Relaxed crystal structures

Ba3Fe3N5 (P-1), relaxed in r2SCAN:
{"group": "P-1", "cell": {"a": 5.891, "b": 7.946, "c": 8.96, "alpha": 105.01, "beta": 105.19, "gamma": 102.65}, "sites": [["Ba", "2i", 0.172, 0.3673, 0.3836], ["Ba", "2i", 0.2118, 0.2268, 0.7368], ["Ba", "2i", 0.2627, 0.9256, 0.1191], ["Fe", "2i", 0.1819, 0.4829, 0.0901], ["Fe", "2i", 0.4004, 0.8367, 0.4866], ["Fe", "2i", 0.4125, 0.6727, 0.8289], ["N", "2i", 0.1758, 0.5722, 0.9127], ["N", "2i", 0.2506, 0.2544, 0.0605], ["N", "2i", 0.2708, 0.0207, 0.438], ["N", "2i", 0.3449, 0.6583, 0.2952], ["N", "2i", 0.3346, 0.7328, 0.6433]]}

FeRuSi2 (P21), relaxed in r2SCAN:
{"group": "P2_1", "cell": {"a": 4.568, "b": 4.614, "c": 4.656, "beta": 89.5}, "sites": [["Fe", "2a", 0.1329, 0.135, 0.8881], ["Ru", "2a", 0.3596, 0.8548, 0.3749], ["Si", "2a", 0.8469, 0.837, 0.6008], ["Si", "2a", 0.6644, 0.1616, 0.1011]]}

FeCoGa6 (Cmmm), relaxed in r2SCAN:
{"group": "Cmmm", "cell": {"a": 8.771, "b": 8.751, "c": 6.451}, "sites": [["Fe", "4g", 0.3419, 0, 0], ["Co", "4j", 0, 0.1564, 0.5], ["Ga", "4e", 0.25, 0.25, 0], ["Ga", "4f", 0.25, 0.25, 0.5], ["Ga", "8o", 0.1526, 0, 0.2598], ["Ga", "8n", 0, 0.3456, 0.2373]]}
